Relaxed point defects in Zn2Ge3O8 (P4332)

Each is one defect in a periodic cell, named by the atoms that it adds and removes. Nearby atoms may have rearranged, and its site needn't be the most stable one. Unless it was free, the lattice is the bulk crystal's, which may come from another functional.

One interstitial Ge atom (Ge25O64Zn16, charge +3, atomic moments summing to 0.8 μB), loosely relaxed in r2SCAN:
105
Lattice="8.2166 8.2166 0 8.2166 0 -8.2166 0 8.2166 -8.2166" pbc="T T T"
Zn 10.264 10.261 -14.465
Ge 14.474 14.37 -14.406
Ge 7.25 9.326 -13.446
Ge 13.391 11.289 -13.45
O 13.236 13.192 -13.428
Ge 11.21 13.402 -13.378
O 11.426 11.44 -13.277
O 7.09 7.359 -13.22
O 9.064 9.37 -13.221
O 7.299 9.127 -11.465
O 11.131 9.41 -11.451
O 13.174 11.291 -11.471
O 11.284 13.237 -11.519
Ge 7.258 7.205 -11.355
Ge 9.305 9.214 -11.347
Ge 11.303 11.257 -11.304
Zn 13.361 13.345 -11.303
O 7.217 5.339 -11.204
O 5.293 7.224 -11.161
O 9.105 7.386 -11.235
O 9.377 11.211 -11.247
Zn 10.343 6.194 -10.305
Zn 14.405 10.25 -10.267
Zn 6.164 10.339 -10.322
Zn 10.256 14.454 -10.3
O 9.147 9.457 -9.474
O 11.137 11.432 -9.494
O 7.366 3.308 -9.405
O 7.09 7.094 -9.406
Ge 13.355 7.189 -9.351
O 7.377 11.52 -9.406
Ge 7.173 13.336 -9.355
Ge 9.26 3.055 -9.26
O 5.337 5.29 -9.263
Ge 5.116 7.272 -9.288
Ge 7.206 5.116 -9.223
O 9.132 5.063 -9.183
Ge 9.248 11.275 -9.242
O 9.133 13.266 -9.175
O 3.309 7.093 -9.123
O 11.551 7.08 -9.066
O 5.268 9.116 -9.114
O 13.48 9.052 -9.056
Zn 8.251 8.266 -8.228
Zn 12.33 12.307 -8.237
O 9.356 3.279 -7.436
O 7.38 5.268 -7.383
O 1.24 7.036 -7.355
O 5.056 7.319 -7.364
O 9.366 11.487 -7.43
O 7.39 13.502 -7.395
O 9.45 7.03 -7.334
O 13.353 7.234 -7.26
Ge 5.152 9.31 -7.287
Ge 13.391 9.32 -7.251
Ge 9.203 5.148 -7.197
Ge 11.259 7.234 -7.212
Ge 3.054 7.251 -7.234
Ge 9.258 13.371 -7.202
O 5.057 2.91 -7.06
O 11.204 5.247 -7.094
O 2.99 5.267 -7.133
O 11.528 9.032 -7.101
O 3.277 9.07 -7.144
O 5.031 11.137 -7.082
O 7.05 0.926 -7.036
O 7.025 9.178 -7.044
Zn 6.179 6.184 -6.159
Zn 10.292 10.274 -6.227
O 1.213 5.064 -5.383
O 9.385 5.051 -5.366
O 3.197 7.016 -5.365
O 5.281 1.156 -5.283
O 4.973 4.971 -5.287
O 11.437 6.992 -5.336
O 5.242 9.382 -5.287
Ge 5.173 3.16 -5.171
Ge 7.26 9.268 -5.226
O 6.999 2.953 -5.08
O 3.206 3.217 -5.073
Ge 3.097 5.2 -5.136
O 6.985 11.151 -5.062
O 7.103 7.398 -4.998
O 9.07 9.386 -5.019
Zn 8.187 4.133 -4.158
Zn 4.115 8.184 -4.156
Zn 12.301 8.272 -4.151
Zn 8.254 12.333 -4.194
O 4.948 3.005 -3.298
O 2.988 4.996 -3.32
O 2.9 1.227 -3.221
Ge 7.213 7.189 -3.184
O 7.313 9.159 -3.245
Ge 3.128 3.112 -3.092
Ge 9.298 9.237 -3.134
O 1.147 3.001 -3.017
O 7.306 5.365 -2.989
O 9.092 7.415 -3.043
O 5.326 7.319 -2.939
O 0.93 1.245 -1.252
O 2.914 3.217 -1.273
O 7.105 7.09 -1.193
O 5.362 5.318 -0.958
Zn 0.045 0.034 -0.052
Zn 4.119 4.116 -0.095

O in place of one Zn atom (Ge24O65Zn15, charge +2), loosely relaxed in r2SCAN:
104
Lattice="8.2166 8.2166 0 8.2166 0 -8.2166 0 8.2166 -8.2166" pbc="T T T"
Zn 10.267 10.272 -14.359
Zn 14.401 14.396 -14.378
O 13.207 13.167 -13.455
Ge 7.201 9.272 -13.383
Ge 13.407 11.35 -13.346
Ge 11.325 13.398 -13.306
O 7.066 7.381 -13.162
O 9.025 9.371 -13.198
O 11.432 11.421 -13.24
Zn 12.301 8.199 -12.329
Zn 16.385 12.302 -12.266
Zn 12.36 16.386 -12.329
O 13.178 11.183 -11.464
O 11.213 13.182 -11.487
O 7.287 9.135 -11.421
O 11.097 9.412 -11.438
Ge 7.189 7.147 -11.347
Ge 9.28 9.193 -11.336
Ge 11.355 11.291 -11.268
O 9.066 7.374 -11.233
O 9.361 11.19 -11.217
O 7.297 5.319 -11.099
O 5.307 7.277 -11.097
Zn 10.282 6.229 -10.276
Zn 6.151 10.296 -10.28
Zn 14.386 10.258 -10.256
Zn 10.303 14.357 -10.265
O 9.134 9.413 -9.463
O 11.111 11.406 -9.451
O 7.076 7.076 -9.352
O 7.365 11.505 -9.376
O 7.386 3.254 -9.312
Ge 5.114 7.201 -9.284
Ge 13.335 7.192 -9.294
Ge 9.231 11.222 -9.285
Ge 7.146 13.331 -9.274
Ge 9.244 3.172 -9.159
Ge 7.135 5.107 -9.215
O 9.134 5.054 -9.129
O 5.318 5.309 -9.109
O 3.273 7.105 -9.057
O 11.516 7.066 -9.085
O 5.236 9.082 -9.06
O 13.451 9.077 -9.077
O 9.132 13.245 -9.089
Zn 8.245 8.233 -8.219
O 0.456 8.335 -8.179
Zn 4.128 12.318 -8.224
Zn 12.292 12.337 -8.243
O 9.361 3.273 -7.356
O 9.322 11.314 -7.434
O 7.39 13.465 -7.36
O 7.391 5.253 -7.341
O 9.461 7.034 -7.305
O 5.032 7.294 -7.287
O 13.268 7.304 -7.319
O 1.119 7.477 -7.345
Ge 13.359 9.291 -7.267
Ge 11.293 7.207 -7.21
Ge 3.126 7.277 -7.195
Ge 5.162 9.325 -7.248
Ge 9.21 5.182 -7.115
O 11.194 5.244 -7.079
O 2.768 5.346 -7.133
O 11.494 9.02 -7.133
Ge 9.125 13.08 -7.146
O 6.987 1.082 -6.973
O 4.945 2.903 -7.026
O 3.299 9.082 -7.045
O 7.017 9.129 -7.021
O 5.058 11.128 -7.019
Zn 10.336 10.199 -6.234
Zn 6.175 6.138 -6.12
O 1.12 4.981 -5.343
O 4.859 4.955 -5.293
O 9.432 5.049 -5.314
O 3.082 7.001 -5.328
O 11.416 6.999 -5.315
O 5.211 1.162 -5.246
Ge 7.187 9.227 -5.21
O 5.255 9.351 -5.249
Ge 5.127 3.131 -5.146
Ge 2.996 5.172 -5.081
O 9.035 9.321 -5.105
O 6.942 2.95 -5.002
O 3.122 3.181 -5.021
O 7.013 11.108 -5.026
O 7.1 7.358 -4.93
Zn 8.208 4.121 -4.143
O 4.907 2.991 -3.25
O 2.839 4.918 -3.272
Ge 9.311 9.131 -3.337
O 2.883 1.158 -3.202
O 7.372 9.123 -3.182
Ge 7.177 7.15 -3.102
Ge 3.111 3.05 -3.036
O 7.328 5.333 -2.942
O 5.29 7.3 -2.914
O 9.108 7.398 -2.927
O 1.076 2.783 -2.85
O 2.88 3.131 -1.208
O 7.051 7.041 -1.186
O 5.326 5.281 -0.94
O 1.245 0.923 -0.632

O in place of one Zn atom (Ge24O65Zn15, charge -2), loosely relaxed in r2SCAN:
104
Lattice="8.2166 8.2166 0 8.2166 0 -8.2166 0 8.2166 -8.2166" pbc="T T T"
Zn 10.194 10.222 -14.445
Zn 14.431 14.383 -14.391
O 13.192 13.155 -13.457
Ge 7.221 9.243 -13.434
Ge 13.364 11.332 -13.34
Ge 11.302 13.396 -13.291
O 9.033 9.361 -13.162
O 11.389 11.409 -13.234
O 7.061 7.358 -13.127
Zn 8.211 4.063 -12.274
Zn 4.177 8.147 -12.325
Zn 12.271 8.198 -12.299
O 11.192 13.201 -11.469
O 7.293 9.131 -11.388
O 11.084 9.427 -11.392
O 13.159 11.173 -11.446
Ge 7.2 7.165 -11.319
Ge 9.263 9.232 -11.289
O 9.084 7.405 -11.169
O 9.349 11.203 -11.183
Ge 11.336 11.314 -11.247
O 7.326 5.345 -11.111
O 5.316 7.265 -11.065
Zn 10.299 6.187 -10.268
Zn 10.19 14.486 -10.259
Zn 14.42 10.241 -10.221
Zn 6.134 10.285 -10.25
O 9.13 9.465 -9.4
O 11.124 11.413 -9.431
O 7.339 11.493 -9.353
O 7.325 3.328 -9.331
O 7.091 7.1 -9.332
Ge 13.36 7.195 -9.277
Ge 7.171 5.133 -9.223
Ge 5.092 7.171 -9.245
Ge 9.227 11.294 -9.207
O 9.106 13.236 -9.158
Ge 7.131 13.33 -9.25
Ge 9.198 3.041 -9.113
O 9.14 5.041 -9.116
O 5.359 5.302 -9.105
O 11.517 7.089 -9.077
O 13.425 9.085 -9.052
O 3.301 6.963 -9.045
O 5.209 9.065 -9.041
O 8.814 1.297 -8.789
Zn 4.116 4.103 -8.218
Zn 8.228 8.266 -8.177
O 9.342 11.476 -7.39
O 7.352 13.386 -7.353
O 9.353 3.36 -7.304
O 7.399 5.307 -7.334
O 1.194 6.961 -7.26
O 9.47 7.067 -7.295
O 5.008 7.299 -7.281
O 13.252 7.288 -7.301
Ge 2.959 7.2 -7.185
Ge 11.306 7.237 -7.195
Ge 5.092 9.26 -7.214
Ge 13.41 9.299 -7.226
Ge 9.217 5.2 -7.118
O 11.198 5.268 -7.072
O 3.227 9.018 -7.066
O 11.502 9.052 -7.074
Ge 9.172 13.378 -7.132
O 6.984 0.938 -6.976
O 5.007 2.904 -6.99
O 2.986 5.199 -7.032
O 6.982 9.146 -6.99
O 4.989 11.085 -7.013
Zn 10.28 10.268 -6.207
Zn 6.116 6.122 -6.135
O 1.163 4.975 -5.302
O 9.421 5.088 -5.302
O 3.171 6.967 -5.276
O 11.427 6.991 -5.305
O 5.23 1.158 -5.194
O 4.951 4.927 -5.18
Ge 7.183 9.231 -5.165
O 5.21 9.358 -5.23
Ge 5.155 3.103 -5.096
Ge 3.052 5.145 -5.083
O 9.009 9.349 -5.051
O 6.977 2.923 -4.982
O 3.167 3.193 -5.016
O 6.969 11.114 -5
O 6.991 7.366 -4.948
Zn 8.214 4.134 -4.132
O 2.908 1.176 -3.408
O 2.899 4.915 -3.254
O 9.057 7.216 -3.287
O 4.894 2.975 -3.205
O 7.345 9.093 -3.175
Ge 9.326 9.054 -3.216
Ge 7.163 7.103 -3.124
Ge 3.066 3.022 -3.032
O 7.22 5.274 -2.951
O 1.096 2.842 -2.89
O 5.266 7.301 -2.894
O 1.517 0.592 -1.436
O 2.87 3.119 -1.197
O 7.059 7.023 -1.202
O 5.299 5.28 -0.913
Zn 4.089 4.083 -0.02

O in place of one Zn atom (Ge24O65Zn15, charge +1, atomic moments summing to 0.9 μB), loosely relaxed in r2SCAN:
104
Lattice="8.2166 8.2166 0 8.2166 0 -8.2166 0 8.2166 -8.2166" pbc="T T T"
Zn 10.262 10.257 -14.357
Zn 14.396 14.404 -14.383
Ge 7.186 9.266 -13.412
O 13.212 13.161 -13.444
Ge 13.408 11.344 -13.333
Ge 11.325 13.391 -13.301
O 7.062 7.369 -13.151
O 9.012 9.371 -13.195
O 11.434 11.412 -13.237
Zn 8.178 4.08 -12.259
Zn 12.294 8.196 -12.333
Zn 12.354 16.388 -12.315
O 13.172 11.171 -11.451
O 11.214 13.174 -11.481
O 7.285 9.132 -11.419
O 11.085 9.409 -11.434
Ge 7.19 7.144 -11.343
Ge 9.263 9.195 -11.335
Ge 11.349 11.285 -11.266
O 9.066 7.374 -11.219
O 9.353 11.188 -11.213
O 7.299 5.313 -11.092
O 5.314 7.273 -11.089
Zn 10.268 6.209 -10.257
Zn 6.145 10.295 -10.293
Zn 10.296 14.361 -10.268
Zn 14.382 10.246 -10.238
O 9.125 9.412 -9.454
O 11.108 11.4 -9.448
O 7.359 11.506 -9.375
O 7.392 3.236 -9.304
O 7.091 7.067 -9.341
Ge 5.135 7.194 -9.278
Ge 13.333 7.183 -9.293
Ge 9.225 11.222 -9.28
Ge 7.131 13.337 -9.278
Ge 7.153 5.088 -9.209
Ge 9.257 3.099 -9.137
O 9.133 5.022 -9.113
O 5.334 5.299 -9.104
O 3.299 7.106 -9.079
O 11.508 7.056 -9.079
O 13.423 9.073 -9.069
O 9.129 13.238 -9.092
O 5.265 9.079 -9.05
O 0.509 8.442 -8.323
Zn 8.249 8.227 -8.205
Zn 4.131 12.307 -8.208
Zn 12.289 12.338 -8.241
O 1.17 7.57 -7.469
O 9.323 11.315 -7.429
O 7.391 13.466 -7.362
O 9.366 3.268 -7.341
O 7.395 5.246 -7.331
O 9.461 7.023 -7.292
O 5.035 7.302 -7.29
O 13.242 7.283 -7.317
Ge 13.363 9.294 -7.251
Ge 11.295 7.203 -7.198
Ge 3.115 7.309 -7.226
Ge 5.181 9.325 -7.237
Ge 9.122 13.084 -7.154
Ge 9.215 5.163 -7.109
O 11.196 5.235 -7.067
O 2.76 5.361 -7.148
O 11.484 9.017 -7.111
O 3.318 9.107 -7.063
O 6.947 0.998 -6.969
O 4.929 2.906 -7.02
O 7.034 9.127 -6.999
O 5.081 11.128 -7.006
Zn 10.32 10.196 -6.209
Zn 6.174 6.142 -6.12
O 1.111 4.998 -5.352
O 3.073 7.023 -5.356
O 4.853 4.959 -5.3
O 9.434 5.041 -5.305
O 11.416 6.989 -5.3
O 5.185 1.17 -5.214
Ge 7.202 9.223 -5.183
O 5.261 9.35 -5.241
Ge 5.123 3.126 -5.146
Ge 2.991 5.193 -5.1
O 9.04 9.319 -5.058
O 6.937 2.95 -5.008
O 3.111 3.199 -5.017
O 7.014 11.105 -5.009
O 7.089 7.357 -4.917
Zn 8.196 4.114 -4.147
O 2.846 4.946 -3.288
Ge 9.315 9.127 -3.27
O 2.888 1.17 -3.197
O 4.897 3.011 -3.248
O 7.375 9.117 -3.157
Ge 7.172 7.138 -3.085
Ge 3.097 3.07 -3.035
O 9.103 7.372 -2.96
O 1.087 2.81 -2.864
O 7.314 5.317 -2.947
O 5.273 7.295 -2.918
O 2.895 3.17 -1.211
O 7.029 7.029 -1.189
O 1.333 1.051 -0.863
O 5.311 5.266 -0.937

O in place of one Zn atom (Ge24O65Zn15, charge -1, atomic moments summing to 0.9 μB), loosely relaxed in r2SCAN:
104
Lattice="8.2166 8.2166 0 8.2166 0 -8.2166 0 8.2166 -8.2166" pbc="T T T"
Zn 10.207 10.238 -14.419
Zn 14.434 14.399 -14.404
O 13.196 13.161 -13.472
Ge 7.228 9.229 -13.441
Ge 13.369 11.34 -13.349
Ge 11.315 13.406 -13.295
O 9.035 9.358 -13.17
O 11.395 11.415 -13.241
O 7.065 7.352 -13.132
Zn 4.144 8.174 -12.312
Zn 12.267 8.198 -12.304
Zn 16.412 12.294 -12.291
O 13.159 11.18 -11.458
O 11.21 13.195 -11.478
O 7.292 9.123 -11.392
O 11.081 9.424 -11.402
Ge 7.189 7.159 -11.323
Ge 9.259 9.222 -11.297
Ge 11.335 11.306 -11.258
O 9.075 7.396 -11.179
O 9.353 11.2 -11.193
O 7.31 5.33 -11.105
O 5.304 7.27 -11.075
Zn 10.312 6.212 -10.298
Zn 10.225 14.415 -10.281
Zn 6.155 10.271 -10.238
Zn 14.393 10.261 -10.246
O 9.127 9.461 -9.41
O 11.121 11.412 -9.444
O 7.344 11.503 -9.363
O 7.366 3.293 -9.313
O 7.076 7.089 -9.337
Ge 5.073 7.174 -9.258
Ge 13.359 7.196 -9.294
Ge 7.135 13.339 -9.257
Ge 7.149 5.127 -9.22
Ge 9.226 11.29 -9.218
O 9.109 13.238 -9.16
Ge 9.239 3.164 -9.139
O 9.136 5.076 -9.129
O 5.337 5.294 -9.114
O 3.265 7.035 -9.059
O 11.518 7.09 -9.086
O 13.44 9.086 -9.067
O 5.2 9.064 -9.044
O 9.148 1.341 -8.6
Zn 8.226 8.257 -8.195
Zn 4.123 12.324 -8.21
Zn 12.325 12.302 -8.221
O 9.337 11.48 -7.401
O 7.356 13.398 -7.364
O 9.368 3.377 -7.32
O 7.39 5.299 -7.337
O 9.466 7.074 -7.289
O 4.994 7.288 -7.29
O 13.25 7.292 -7.316
O 1.198 6.958 -7.234
Ge 2.961 7.193 -7.166
Ge 11.306 7.243 -7.203
Ge 5.09 9.26 -7.221
Ge 13.412 9.294 -7.241
Ge 9.207 5.223 -7.094
O 11.193 5.28 -7.07
O 11.505 9.054 -7.092
Ge 9.173 13.377 -7.134
O 6.989 0.938 -6.988
O 5.005 2.895 -6.994
O 2.993 5.187 -7.037
O 3.229 9.015 -7.049
O 6.979 9.137 -7.005
O 4.996 11.083 -7.013
Zn 10.296 10.282 -6.248
Zn 6.105 6.125 -6.131
O 1.173 4.947 -5.306
O 9.425 5.095 -5.29
O 3.179 6.953 -5.268
O 11.426 7.005 -5.306
O 5.222 1.146 -5.201
O 4.945 4.907 -5.18
Ge 7.178 9.232 -5.191
O 5.219 9.354 -5.236
Ge 5.165 3.086 -5.103
Ge 3.054 5.132 -5.089
O 9.02 9.37 -5.071
O 6.981 2.907 -4.995
O 3.169 3.148 -4.986
O 7.022 7.363 -4.953
O 6.973 11.112 -5.011
Zn 8.205 4.119 -4.137
O 2.893 4.898 -3.258
Ge 9.289 9.094 -3.268
O 2.876 1.142 -3.212
O 4.907 2.946 -3.205
O 9.074 7.273 -3.223
O 7.341 9.107 -3.191
Ge 7.159 7.102 -3.127
Ge 3.099 3.028 -3.015
O 7.249 5.284 -2.958
O 1.081 2.811 -2.851
O 5.269 7.302 -2.911
O 1.086 0.429 -1.315
O 2.89 3.15 -1.186
O 7.057 7.035 -1.21
O 5.304 5.284 -0.932

O in place of one Ge atom (Ge23O65Zn16, charge -2), loosely relaxed in r2SCAN:
104
Lattice="8.2166 8.2166 0 8.2166 0 -8.2166 0 8.2166 -8.2166" pbc="T T T"
Zn 10.224 10.263 -14.378
Zn 14.379 14.329 -14.39
Ge 7.223 9.236 -13.399
O 13.164 13.158 -13.446
Ge 13.342 11.335 -13.33
O 11.392 11.415 -13.267
Ge 11.276 13.375 -13.308
O 7.014 7.351 -13.189
O 9.03 9.3 -13.227
Zn 12.304 8.198 -12.294
Zn 8.235 12.296 -12.28
O 7.255 9.116 -11.451
O 13.088 11.201 -11.46
O 11.157 13.181 -11.489
Ge 7.184 7.158 -11.374
O 9.052 7.334 -11.379
O 11.113 9.386 -11.415
Ge 9.267 9.225 -11.268
O 9.393 11.115 -11.324
O 7.271 5.327 -11.162
Ge 11.227 11.277 -11.235
O 5.282 7.288 -11.113
Zn 10.245 6.277 -10.312
Zn 6.17 10.3 -10.277
Zn 14.307 10.31 -10.257
Zn 10.252 14.378 -10.275
O 9.192 9.11 -9.496
O 7.345 3.299 -9.369
O 7.07 7.074 -9.382
O 11.363 11.425 -9.386
Ge 7.159 5.126 -9.27
Ge 5.093 7.208 -9.294
Ge 13.343 7.179 -9.274
Ge 9.236 3.075 -9.222
O 9.126 5.051 -9.154
O 5.34 5.327 -9.155
O 7.127 11.43 -9.205
Ge 7.199 13.16 -9.244
O 3.271 7.108 -9.082
O 11.51 7.053 -9.075
O 5.231 9.071 -9.054
O 9.065 13.44 -9.101
O 13.436 9.081 -9.041
O 9.941 10.898 -8.683
Zn 4.172 12.321 -8.259
Zn 8.22 0.014 -8.219
Zn 8.2 8.276 -8.208
Zn 4.209 4.177 -8.144
O 9.339 3.263 -7.404
O 7.375 5.255 -7.37
O 9.644 11.5 -7.413
O 9.431 7.019 -7.281
O 5.028 7.312 -7.297
O 13.238 7.299 -7.291
O 7.388 13.426 -7.318
Ge 9.209 13.431 -7.269
Ge 9.197 5.148 -7.154
O 1.228 7.107 -7.233
Ge 11.256 7.207 -7.205
Ge 3.05 7.268 -7.188
Ge 5.142 9.303 -7.238
Ge 13.344 9.272 -7.223
O 11.185 5.235 -7.088
O 2.994 5.316 -7.103
O 11.471 9.022 -7.059
O 3.255 9.079 -7.086
O 7.007 0.934 -7.006
O 5.031 2.878 -7.002
O 7.008 9.127 -6.962
O 5.007 11.108 -7.002
Zn 6.184 6.17 -6.137
Zn 10.294 10.196 -6.113
O 1.203 4.969 -5.433
O 4.958 4.942 -5.267
O 9.392 5.029 -5.339
O 3.196 7.002 -5.304
O 11.39 6.981 -5.305
O 5.23 1.14 -5.247
O 5.229 9.352 -5.236
Ge 5.178 3.12 -5.127
Ge 3.063 5.184 -5.128
Ge 7.186 9.247 -5.141
O 6.991 2.917 -5.032
O 3.19 3.203 -5.03
O 9.012 9.373 -4.962
O 6.955 11.134 -5.003
O 7.074 7.364 -4.907
Zn 8.198 12.371 -4.172
Zn 12.3 8.198 -4.102
O 4.915 2.982 -3.265
O 2.93 4.994 -3.304
O 2.862 1.216 -3.216
O 7.28 9.155 -3.176
Ge 3.104 3.11 -3.06
Ge 7.188 7.135 -3.076
Ge 9.257 9.226 -3.078
O 1.121 2.995 -2.986
O 9.072 7.412 -2.987
O 7.295 5.319 -2.917
O 5.297 7.288 -2.886
O 0.92 1.253 -1.199
O 2.907 3.215 -1.24
O 7.065 7.135 -1.146
O 5.363 5.335 -0.907

O in place of one Ge atom (Ge23O65Zn16, charge -4), loosely relaxed in r2SCAN:
104
Lattice="8.2166 8.2166 0 8.2166 0 -8.2166 0 8.2166 -8.2166" pbc="T T T"
Zn 10.244 10.285 -14.436
Zn 14.356 14.337 -14.364
O 13.171 13.143 -13.457
Ge 7.193 9.271 -13.395
Ge 13.351 11.318 -13.388
O 9.002 9.355 -13.3
O 11.394 11.424 -13.328
Ge 11.275 13.34 -13.296
O 6.933 7.405 -13.204
Zn 8.307 12.235 -12.258
O 9.019 7.267 -11.654
O 11.15 9.348 -11.627
O 13.135 11.165 -11.58
O 11.142 13.126 -11.476
Ge 7.173 7.155 -11.399
O 7.289 9.132 -11.444
Ge 9.33 9.151 -11.384
O 9.425 11.034 -11.257
O 7.218 5.317 -11.188
Ge 11.293 11.203 -11.163
O 5.253 7.305 -11.139
Zn 6.121 10.297 -10.325
Zn 14.244 10.36 -10.253
Zn 10.078 6.601 -10.182
Zn 10.24 14.308 -10.237
O 9.485 8.634 -9.682
O 11.67 11.108 -9.47
O 7.328 3.329 -9.375
O 7.068 7.091 -9.442
Ge 7.141 5.167 -9.277
Ge 13.402 7.134 -9.264
Ge 5.114 7.2 -9.316
Ge 9.213 3.123 -9.233
O 9.112 5.099 -9.172
O 7.133 11.366 -9.226
Ge 7.245 13.104 -9.228
O 5.324 5.338 -9.118
O 3.276 7.086 -9.1
O 13.516 9.029 -9.052
O 5.213 9.071 -9.08
O 11.592 6.967 -9.05
O 9.117 13.3 -9.042
Zn 12.266 12.329 -8.253
Zn 8.208 0.03 -8.214
Zn 8.478 8.989 -8.198
O 9.53 10.634 -7.875
O 9.327 3.313 -7.419
O 7.378 5.281 -7.372
O 7.349 13.555 -7.359
O 1.233 7.104 -7.283
O 9.478 7.072 -7.3
O 5.022 7.311 -7.319
O 13.283 7.284 -7.297
Ge 5.153 9.28 -7.262
Ge 13.354 9.297 -7.253
Ge 9.195 5.221 -7.163
Ge 3.046 7.249 -7.221
Ge 11.298 7.186 -7.195
Ge 9.164 13.403 -7.187
O 11.197 5.226 -7.079
O 2.936 5.253 -7.089
O 3.257 9.072 -7.126
O 5.028 11.097 -7.052
O 7.004 0.976 -7.009
O 5.021 2.906 -7.012
O 11.541 8.986 -7.029
O 7.017 9.082 -6.98
O 8.972 11.577 -6.861
Zn 6.181 6.183 -6.157
Zn 10.319 10.184 -6.121
O 3.227 7.022 -5.351
O 4.941 4.979 -5.257
O 9.386 5.045 -5.338
O 1.156 5.211 -5.321
O 11.42 6.952 -5.288
O 5.252 9.321 -5.291
O 5.223 1.186 -5.234
Ge 7.21 9.242 -5.155
Ge 5.156 3.163 -5.15
Ge 3.02 5.231 -5.085
O 6.976 2.951 -5.016
O 3.15 3.25 -5.038
O 6.967 11.117 -5.023
O 7.095 7.347 -4.903
O 9.033 9.328 -4.94
Zn 8.194 12.387 -4.205
Zn 4.188 8.139 -4.103
Zn 12.274 8.233 -4.113
O 4.89 3.021 -3.279
O 2.913 5.046 -3.268
O 2.857 1.257 -3.208
O 7.282 9.147 -3.173
Ge 3.077 3.177 -3.062
Ge 7.231 7.116 -3.074
Ge 9.254 9.236 -3.064
O 1.101 3.017 -2.993
O 7.384 5.292 -2.898
O 5.344 7.233 -2.885
O 9.109 7.409 -2.949
O 0.906 1.287 -1.19
O 2.891 3.228 -1.239
O 7.117 7.107 -1.158
O 5.411 5.284 -0.942
Zn 4.161 4.127 -0.063

O in place of one Ge atom (Ge23O65Zn16, charge -1, atomic moments summing to 0.9 μB), loosely relaxed in r2SCAN:
104
Lattice="8.2166 8.2166 0 8.2166 0 -8.2166 0 8.2166 -8.2166" pbc="T T T"
Zn 10.222 10.264 -14.391
Zn 14.379 14.331 -14.37
Ge 7.221 9.232 -13.401
O 13.159 13.162 -13.421
Ge 13.345 11.34 -13.32
O 11.388 11.41 -13.256
Ge 11.272 13.382 -13.299
O 7.038 7.351 -13.164
O 9.032 9.292 -13.235
Zn 16.412 12.373 -12.375
Zn 8.224 12.294 -12.285
Zn 12.301 16.416 -12.311
O 11.143 13.164 -11.471
O 7.284 9.128 -11.418
O 11.115 9.378 -11.429
O 13.076 11.2 -11.427
Ge 7.174 7.168 -11.348
O 9.059 7.372 -11.266
Ge 9.276 9.236 -11.316
O 9.384 11.104 -11.308
Ge 11.225 11.265 -11.273
O 7.283 5.343 -11.145
O 5.285 7.299 -11.097
Zn 10.276 6.222 -10.301
Zn 6.153 10.329 -10.268
Zn 14.324 10.295 -10.254
Zn 10.258 14.405 -10.277
O 9.296 9.09 -9.464
O 7.345 3.295 -9.369
O 7.07 7.087 -9.36
Ge 7.152 5.117 -9.257
Ge 5.088 7.216 -9.277
Ge 13.351 7.163 -9.277
O 11.239 11.329 -9.342
Ge 9.238 3.072 -9.224
O 7.197 11.429 -9.231
Ge 7.208 13.172 -9.242
O 9.125 5.045 -9.147
O 5.328 5.323 -9.146
O 11.52 7.037 -9.075
O 3.269 7.122 -9.073
O 9.07 13.494 -9.079
O 5.238 9.084 -9.048
O 13.441 9.067 -9.048
O 9.775 11.12 -8.859
Zn 4.163 12.321 -8.255
Zn 8.218 0.022 -8.231
Zn 4.178 4.167 -8.153
Zn 8.194 8.271 -8.185
O 9.669 11.45 -7.518
O 9.338 3.261 -7.405
O 7.376 5.253 -7.365
O 9.435 7.019 -7.293
O 5.03 7.321 -7.292
O 13.244 7.289 -7.288
O 7.387 13.42 -7.306
Ge 9.2 13.49 -7.252
O 1.227 7.141 -7.204
Ge 11.264 7.193 -7.205
Ge 3.055 7.282 -7.181
Ge 5.142 9.319 -7.234
Ge 13.35 9.259 -7.232
Ge 9.198 5.142 -7.15
O 11.185 5.232 -7.078
O 2.977 5.318 -7.116
O 11.468 9.013 -7.097
O 3.261 9.089 -7.079
O 7.009 0.923 -7.005
O 5.025 2.867 -7.023
O 7.013 9.147 -6.963
O 5.014 11.122 -6.993
Zn 6.185 6.169 -6.137
Zn 10.302 10.165 -6.131
O 1.204 4.933 -5.448
O 5.229 1.13 -5.252
O 4.955 4.93 -5.288
O 9.392 5.026 -5.333
O 3.19 6.99 -5.302
O 11.388 6.985 -5.3
O 5.231 9.359 -5.231
Ge 5.173 3.109 -5.143
O 3.184 3.188 -5.056
Ge 3.07 5.168 -5.142
Ge 7.185 9.251 -5.137
O 6.989 2.905 -5.035
O 9.009 9.386 -4.97
O 6.949 11.139 -4.982
O 7.074 7.367 -4.914
Zn 4.103 8.181 -4.081
O 4.911 2.978 -3.279
O 2.931 4.98 -3.322
O 2.86 1.214 -3.22
O 7.282 9.149 -3.177
Ge 3.101 3.1 -3.067
Ge 7.194 7.132 -3.085
Ge 9.256 9.229 -3.083
O 1.121 2.995 -2.988
O 9.076 7.414 -3.001
O 7.309 5.317 -2.915
O 5.304 7.274 -2.887
O 0.924 1.251 -1.204
O 2.909 3.22 -1.246
O 7.071 7.117 -1.145
O 5.373 5.316 -0.907
